Crystal record: AuGaSnS4 (I-4)

AuGaSnS4 was derived from AgGaSnS4 (I-4; itself a constructed crystal) by replacing Ag by Au.

Structure relaxed by r2SCAN in our DFT code. Also run on that structure: the hybrid HSE06 (our DFT code). Relaxed separately: PBEsol (our DFT code).

Computing times, on virtual CPUs of a shared AMD EPYC server
Method | k-points | One run
r2SCAN (our DFT code) | 6×6×6 | 59 s on 1 CPU
PBEsol (our DFT code) | 6×6×6 | 36 s on 1 CPU
r2SCAN+SOC (our DFT code) | 6×6×6 | 2 min on 1 CPU
mBEEF (VASP) | 6×6×6 | not given
RS-DDH (our DFT code) | 4×4×4 | 90 s on 1 CPU
HSE06 (our DFT code) | 3×3×3 | 50 s on 1 CPU
One run is the wall time to compute the 7-atom cell from scratch, at fixed geometry with those k-points, plus any analysis of its bands, orbitals and charges, which differs between methods. One run of RS-DDH (our DFT code) leaves out the run for its permittivity. Semilocal runs correct the energies, forces and stresses of HSE06 (our DFT code) for a coarse k-mesh, and a single run's time leaves them out.

The formation energy's elemental references include the S8 molecule. The HSE06 k-mesh is coarse, which can put its gap about 0.05 eV off.

The crystal is tetragonal (I-4). Its primitive cell in JSON:
{"lattice_angstrom": [[-2.824, 2.824, 5.2069], [2.824, -2.824, 5.2069], [2.824, 2.824, -5.2069]], "species": ["S", "S", "S", "S", "Ga", "Au", "Sn"], "fractional": [[0.1198, 0.6076, 0.0049], [0.3924, 0.3974, 0.5122], [0.6026, 0.1149, 0.9951], [0.8851, 0.8802, 0.4878], [0.25, 0.75, 0.5], [0.0, 0.0, 0.0], [0.5, 0.5, 0.0]]}

Ga has 4 S at 2.29 Å; Sn has 4 S at 2.43 Å; Au has 4 S at 2.50 Å.

Property | Method and value
Band gap (eV) | r2SCAN gives 1.27, HSE06 gives 1.88, PBEsol gives 0.78
Formation energy (eV/atom) | r2SCAN gives −0.469, PBEsol gives −0.383
Volume per atom (Å³) | r2SCAN gives 23.73, PBEsol gives 22.89
Bulk modulus (GPa) | PBEsol gives 36
Harmonic-mean electron mass (m_e) | r2SCAN gives 0.194, HSE06 gives 0.210, PBEsol gives 0.144
Harmonic-mean hole mass (m_e) | r2SCAN gives 0.43, HSE06 gives 0.44, PBEsol gives 0.31

In r2SCAN the gap is direct; the valence edge is mainly S p and Au d.

At 0 K, r2SCAN finds a vibration that is very soft or unstable, though PBEsol finds no imaginary vibration at the zone centre.